Relaxed structures: YSi on BeTe(001)

The contact is strained to fit the semiconductor's face, in one or more orientations, and the learned potential PET-MAD chose the terminations. DFT then relaxed each cell, with the semiconductor's middle held.

A periodic cell with two interfaces (Be32Si24Te37Y26), relaxed in r2SCAN:
119
Lattice="8.0047 0 0 0 8.0047 0 -4.0065 -3.9987 42.3609" pbc="T T T"
Te 0 2.001 0
Te 4.002 2.001 0
Te 0 6.003 0
Te 4.002 6.003 0
Be 2.001 2.001 1.415
Be 6.003 2.001 1.415
Be 2.001 6.004 1.415
Be 6.003 6.004 1.415
Te 2.001 0 2.83
Te 6.003 0 2.83
Te 2.001 4.002 2.83
Te 6.003 4.002 2.83
Be 0 0 4.245
Be 4.002 0 4.245
Be 0 4.002 4.245
Be 4.002 4.002 4.245
Te -0.001 2.001 5.648
Te 4.001 2.001 5.648
Te -0.001 6.003 5.648
Te 4.001 6.003 5.648
Be 2 2 7.079
Be 6.002 2 7.078
Be 2 6.003 7.079
Be 6.002 6.003 7.078
Te 2 -0.001 8.478
Te 6.002 -0.001 8.476
Te 1.999 4.001 8.477
Te 6.002 4.001 8.476
Be -0.003 -0.002 9.905
Be 4.001 -0.002 9.906
Be -0.003 4 9.905
Be 4.001 4 9.905
Te -0.004 1.999 11.293
Te 4.001 2 11.293
Te -0.005 6.002 11.293
Te 4.001 6.001 11.293
Y 1.998 2.002 13.631
Y 6.001 2.002 13.637
Y 1.998 6.004 13.631
Y 6.001 6.004 13.637
Si -0.001 0.001 14.643
Si 3.999 0.001 14.643
Si -0.002 4.003 14.641
Si 3.999 4.003 14.641
Si 1.998 0.001 16.111
Si 6.001 0.001 16.128
Si 1.998 4.003 16.114
Si 6 4.003 16.125
Y 0.001 2.003 16.852
Y 3.995 2.003 16.852
Y 0.001 6.003 16.852
Y 3.995 6.003 16.852
Y 1.999 0 19.176
Y 6.001 0 19.17
Y 1.999 4.003 19.172
Y 6.001 4.003 19.172
Si -0.001 2 19.867
Si 3.998 2 19.867
Si -0.001 6.005 19.867
Si 3.998 6.005 19.867
Si -2.003 -2 21.474
Si 1.999 -2.002 21.496
Si -2.003 2 21.473
Si 1.999 2.002 21.496
Y 0.027 0 22.215
Y 3.972 0 22.215
Y 0.019 4.003 22.211
Y 3.98 4.003 22.211
Y -2.003 -1.953 24.435
Y -2.003 1.953 24.434
Y 1.999 -1.969 24.563
Y 1.999 1.969 24.563
Si 0.031 4.003 25.181
Si 3.966 4.003 25.182
Si -0.016 0 25.259
Si 4.014 0 25.259
Si -2.004 4.002 26.393
Si -2.003 0 26.763
Si 1.999 0 27.047
Si 2 4.002 27.065
Y -0.037 -2.019 27.593
Y 4.035 -2.019 27.594
Y -0.037 2.019 27.593
Y 4.035 2.019 27.594
Te -2.003 4.003 28.936
Y 1.999 0.001 29.859
Y 2 4.003 29.962
Te 0.013 -1.947 31.003
Te 3.985 -1.947 31.003
Te 3.985 1.95 31.002
Te 0.014 1.95 31.003
Be -2.004 -1.986 32.436
Be -2.003 1.991 32.436
Be 1.999 -1.959 32.49
Be 1.999 1.962 32.491
Te -2.004 0.002 33.849
Te -2.004 4.005 33.818
Te 1.999 0.002 33.924
Te 1.999 4.004 33.856
Be -0.018 0.003 35.304
Be 4.015 0.003 35.304
Be -0.014 4.005 35.273
Be 4.011 4.005 35.273
Te -0.009 -2.004 36.689
Te 4.004 -2.004 36.69
Te -0.009 2.01 36.689
Te 4.004 2.01 36.69
Be -2.005 -1.997 38.116
Be 1.997 -1.997 38.116
Be -2.005 2.005 38.116
Be 1.997 2.005 38.116
Te -2.005 0.004 39.531
Te 1.997 0.004 39.531
Te -2.005 4.006 39.531
Te 1.997 4.006 39.531
Be -0.004 0.004 40.946
Be 3.998 0.004 40.946
Be -0.004 4.006 40.946
Be 3.998 4.006 40.946

A periodic cell with two interfaces (Be32Si16Te38Y20), relaxed in r2SCAN:
106
Lattice="8.0047 0 0 0 8.0047 0 -2.0193 -2.4224 38.8308" pbc="T T T"
Te 0 2.001 0
Te 4.002 2.001 0
Te 0 6.003 0
Te 4.002 6.003 0
Be 2.001 2.001 1.415
Be 6.003 2.001 1.415
Be 2.001 6.003 1.415
Be 6.003 6.003 1.415
Te 2.001 0 2.83
Te 6.003 0 2.83
Te 2.001 4.002 2.83
Te 6.003 4.002 2.83
Be 0 0 4.245
Be 4.002 0 4.245
Be 0 4.002 4.245
Be 4.002 4.002 4.245
Te -0.001 6.005 5.644
Te 4.002 6.005 5.644
Te -0.001 1.998 5.666
Te 4.001 1.998 5.666
Be 2 1.989 7.092
Be 6.002 1.989 7.091
Be 2 6.008 7.053
Be 6.003 6.008 7.053
Te 2 -0.032 8.492
Te 6.002 -0.032 8.492
Te 2 4.024 8.467
Te 6.002 4.024 8.467
Be -0.002 -0.037 9.899
Be 4.001 -0.037 9.899
Be -0.002 3.952 9.878
Be 4.001 3.952 9.878
Te -0.002 1.966 11.262
Te 4 1.966 11.262
Te -0.001 5.984 11.433
Te 4.001 5.984 11.433
Y 1.998 3.803 12.653
Y 6.001 3.803 12.653
Y -0.004 6.685 14.527
Y 3.998 6.685 14.527
Si -0.003 3.837 14.742
Si 3.999 3.837 14.742
Te 1.995 1.243 14.796
Te 5.998 1.242 14.796
Si 1.998 -0.833 16.678
Si 6 -0.833 16.679
Y 1.998 4.292 16.683
Y 6 4.292 16.683
Y -0.005 1.326 17.182
Y 3.998 1.326 17.182
Si -0.004 6.29 17.685
Si 3.998 6.29 17.685
Si 1.997 2.456 19.079
Si 5.999 2.456 19.079
Y 1.997 -0.53 19.539
Y 5.999 -0.53 19.54
Y -0.004 4.439 19.969
Y 3.998 4.439 19.969
Si -0.006 1.493 20.323
Si 3.997 1.493 20.323
Si 1.996 5.538 21.87
Si 5.999 5.538 21.87
Y 1.997 2.572 22.257
Y 5.999 2.572 22.256
Y -0.006 -0.439 22.594
Y 3.997 -0.439 22.594
Si -0.005 4.601 23.151
Si 3.997 4.601 23.151
Si 1.995 0.594 24.222
Si 5.997 0.594 24.222
Y 1.997 5.763 24.993
Y 5.999 5.763 24.993
Y -0.008 1.467 25.967
Y 3.994 1.467 25.967
Te 1.989 3.615 27.362
Te 5.991 3.615 27.362
Te 1.986 -0.471 27.591
Te 5.989 -0.471 27.591
Be -0.013 3.587 28.859
Be 3.989 3.587 28.859
Be -0.015 -0.427 29.013
Be 3.987 -0.427 29.013
Te -0.016 1.612 30.341
Te 3.987 1.612 30.341
Te -0.016 5.546 30.349
Te 3.986 5.546 30.349
Be 1.985 1.596 31.757
Be 5.987 1.596 31.757
Be 1.985 5.56 31.756
Be 5.987 5.56 31.757
Te 1.984 -0.423 33.159
Te 5.986 -0.423 33.159
Te 1.984 3.578 33.185
Te 5.986 3.578 33.185
Be -0.018 -0.421 34.586
Be 3.984 -0.421 34.586
Be -0.018 3.581 34.586
Be 3.984 3.581 34.586
Te -0.018 1.58 36.001
Te 3.984 1.58 36.001
Te -0.018 5.582 36.001
Te 3.984 5.582 36.001
Be 1.983 1.58 37.416
Be 5.985 1.58 37.416
Be 1.983 5.582 37.416
Be 5.985 5.582 37.416

A periodic cell with two interfaces (Be40Si24Te45Y30), relaxed in r2SCAN:
139
Lattice="4.0024 8.0047 0 -8.0047 4.0024 0 -2.0571 1.4402 39.9728" pbc="T T T"
Te -4.002 2.001 0
Te 0 2.001 0
Te -4.002 6.003 0
Te 0 6.003 0
Te -4.002 10.006 0
Be -2.001 2.001 1.415
Be -6.003 6.003 1.415
Be -2.001 6.004 1.415
Be 2.001 6.003 1.415
Be -2.001 10.006 1.415
Te -6.003 4.002 2.83
Te -2.001 4.002 2.83
Te -6.003 8.005 2.83
Te -2.001 8.005 2.83
Te 2.001 8.005 2.83
Be -4.002 4.002 4.245
Be 0 4.002 4.245
Be -4.002 8.005 4.245
Be 0 8.005 4.245
Be -4.002 12.007 4.245
Te -0.001 6.005 5.636
Te -0.007 2.001 5.663
Te -4.013 6.008 5.653
Te -4 10.002 5.655
Te 0.005 10.005 5.665
Be -2 6.015 7.039
Be 1.99 5.994 7.049
Be -2.001 1.996 7.093
Be -6.013 6.012 7.079
Be -1.999 9.998 7.077
Te -6.015 4.002 8.48
Te -2.009 4.042 8.463
Te -6.023 8.027 8.48
Te -1.994 7.982 8.475
Te 2 7.961 8.488
Be -4.001 4.049 9.87
Be -0.025 4.049 9.884
Be -4.008 8.01 9.873
Be -0.001 7.968 9.9
Be -4.005 11.95 9.91
Te 0.064 10.027 11.247
Te -0.197 2.003 11.267
Te -4.183 6.034 11.275
Te -3.811 9.957 11.351
Te 0.025 5.996 11.466
Y -2.422 7.05 13.52
Y 1.529 8.406 13.48
Y -1.376 3.858 13.622
Y -6.397 5.726 13.597
Y -5.528 9.184 13.705
Y -1.53 10.487 13.711
Si -3.888 4.682 14.863
Si -3.989 11.415 14.859
Si 0.046 6.071 14.959
Si -0.693 1.645 15.507
Si -4.636 6.971 15.499
Si -0.666 8.335 15.465
Y -3.19 2.513 16.68
Y -7.186 7.829 16.654
Y -3.199 9.192 16.674
Y -6.097 4.571 16.858
Y -2.093 5.916 16.867
Y 1.883 7.253 16.874
Si -0.624 1.489 18.04
Si -4.622 6.812 18.06
Si -0.63 8.167 18.055
Si -1.362 3.702 18.706
Si -5.373 9.044 18.699
Si -1.37 10.378 18.709
Y -3.889 4.604 19.89
Y 0.107 5.95 19.905
Y -3.894 11.276 19.891
Y -6.795 6.661 19.998
Y -2.801 7.997 19.999
Y 1.205 9.332 19.994
Si -1.317 3.557 21.197
Si -5.322 8.902 21.202
Si -1.318 10.229 21.201
Si -2.074 5.789 21.836
Si 1.938 7.133 21.845
Si -6.055 4.443 21.855
Y -8.57 5.373 23.026
Y -4.588 6.689 23.04
Y -0.618 8.027 23.045
Y -3.496 3.411 23.221
Y 0.511 4.771 23.242
Y -3.499 10.114 23.242
Si -6.011 11.012 24.344
Si -5.973 4.304 24.392
Si -2.057 5.655 24.391
Si -2.823 7.862 25.025
Si 1.225 9.222 25.033
Si -6.699 6.513 25.05
Y -1.21 3.419 25.991
Y -5.299 8.837 26.217
Y -1.31 9.968 26.222
Y -0.187 6.844 26.307
Y -4.197 12.23 26.333
Y -4.203 5.556 26.602
Te -6.039 3.596 28.636
Te -2.033 7.583 28.602
Te -6.015 11.233 28.579
Te -2.138 3.469 28.72
Te -5.944 7.342 28.73
Be -8.047 7.44 30.041
Be -0.067 7.411 30.032
Be -4.073 3.474 30.143
Be -4.012 7.492 30.128
Be -4.056 11.432 30.06
Te -8.077 5.44 31.466
Te -0.034 5.434 31.474
Te -4.028 5.47 31.536
Te -0.047 9.427 31.473
Te -4.014 9.475 31.52
Be -2.058 1.443 32.894
Be -2.026 5.435 32.915
Be -6.064 5.454 32.895
Be -2.027 9.445 32.917
Be -6.046 9.457 32.895
Te -2.051 3.436 34.322
Te -6.052 3.451 34.317
Te -2.048 7.441 34.324
Te -6.062 7.452 34.313
Te -6.059 11.452 34.315
Be -4.058 3.441 35.728
Be -8.061 7.444 35.728
Be -4.058 7.444 35.728
Be -0.056 7.444 35.728
Be -4.058 11.446 35.728
Te -8.061 5.443 37.143
Te -4.058 5.443 37.143
Te -0.056 5.443 37.143
Te -4.058 9.445 37.143
Te -0.056 9.445 37.143
Be -2.057 1.44 38.558
Be -6.06 5.443 38.558
Be -2.057 5.443 38.558
Be -6.06 9.445 38.558
Be -2.057 9.445 38.558

A periodic cell with two interfaces (Be32Si18Te37Y23), relaxed in r2SCAN:
110
Lattice="4.0024 4.0024 0 -8.0047 8.0047 0 1.0179 2.7653 39.7064" pbc="T T T"
Te 0 2.001 0
Te -4.002 6.003 0
Te 0 6.003 0
Te -4.002 10.006 0
Be -2.001 6.003 1.415
Be 2.001 6.003 1.415
Be -6.004 10.006 1.415
Be -2.001 10.006 1.415
Te -2.001 4.002 2.83
Te 2.001 4.002 2.83
Te -6.003 8.005 2.83
Te -2.001 8.005 2.83
Be 0 4.002 4.245
Be -4.002 8.005 4.245
Be 0 8.005 4.245
Be -4.002 12.007 4.245
Te -0.014 2.009 5.642
Te -4.014 9.993 5.641
Te -3.994 5.989 5.655
Te -0.008 5.994 5.656
Be -2.006 9.943 7.041
Be -2.003 5.945 7.106
Be 1.993 6.018 7.074
Be -6.02 10.025 7.052
Te -6.05 7.972 8.377
Te 1.97 4.037 8.469
Te -1.963 7.943 8.477
Te -2.013 3.945 8.563
Be -4.051 7.912 9.715
Be -4.002 12.039 9.825
Be -0.005 4.082 9.984
Be -0.003 7.855 10.054
Te -4.124 9.932 11.046
Te -3.996 6.022 11.213
Te 0.249 2.024 11.38
Te 0.007 5.838 11.64
Y 2.696 4.091 12.947
Y -2.204 9.426 13.152
Y -5.697 8.812 13.887
Y -2.818 6.121 14.022
Y -0.426 3.505 14.084
Si -3.631 10.889 15.106
Si 1.648 5.478 15.206
Si -0.86 8.083 15.19
Si 1.961 3.083 15.72
Si -3.325 8.453 15.709
Si -0.669 5.742 15.849
Y -1.258 10.519 16.841
Y 4.066 5.171 16.874
Y 1.437 7.841 16.972
Y 0.797 4.532 18.048
Y -1.882 7.24 18.031
Y -4.544 9.881 17.998
Si 2.859 6.595 19.195
Si 0.184 9.292 19.176
Si -2.483 11.944 19.154
Si -2.203 9.572 19.749
Si 3.14 4.208 19.761
Si 0.469 6.891 19.768
Y 1.196 2.286 20.912
Y -1.461 4.945 20.915
Y -4.131 7.633 20.9
Y 1.921 5.673 22.035
Y -0.728 8.354 22.014
Y -3.424 11.008 22.028
Si -0.024 3.717 23.196
Si -2.665 6.413 23.159
Si -5.393 9.048 23.175
Si 4.23 5.344 23.838
Si 1.621 8.031 23.835
Si -1.052 10.684 23.776
Y -0.306 6.098 24.848
Y -3 8.763 24.79
Y -5.699 11.396 24.858
Y 0.423 9.553 25.988
Y -2.361 12.01 25.979
Y 3.028 6.784 26.143
Te 1.024 4.775 27.243
Te -1.604 7.61 27.204
Te -4.35 9.939 27.215
Te 1.504 8.298 28.525
Te -3.469 13.246 28.523
Be -0.677 8.446 29.425
Be -5.291 9.094 29.428
Be -1.028 4.739 30.186
Be 3.068 4.797 30.186
Te -0.983 10.771 30.771
Te -0.935 6.819 31.249
Te -5.034 10.722 31.249
Te 3.021 6.769 31.506
Be -3.089 6.797 32.46
Be -2.879 10.743 32.46
Be 1.07 2.72 32.778
Be 0.967 6.814 32.776
Te -2.984 8.77 33.962
Te 0.988 8.854 34.048
Te -2.955 12.687 34.049
Te 1.018 4.768 34.103
Be -0.983 4.766 35.461
Be 3.019 4.767 35.461
Be -4.986 8.769 35.461
Be -0.983 8.769 35.461
Te -0.983 6.768 36.876
Te 3.019 6.768 36.876
Te -4.986 10.77 36.876
Te -0.983 10.77 36.876
Be 1.018 2.765 38.291
Be -2.984 6.768 38.291
Be 1.018 6.768 38.291
Be -2.984 10.77 38.291
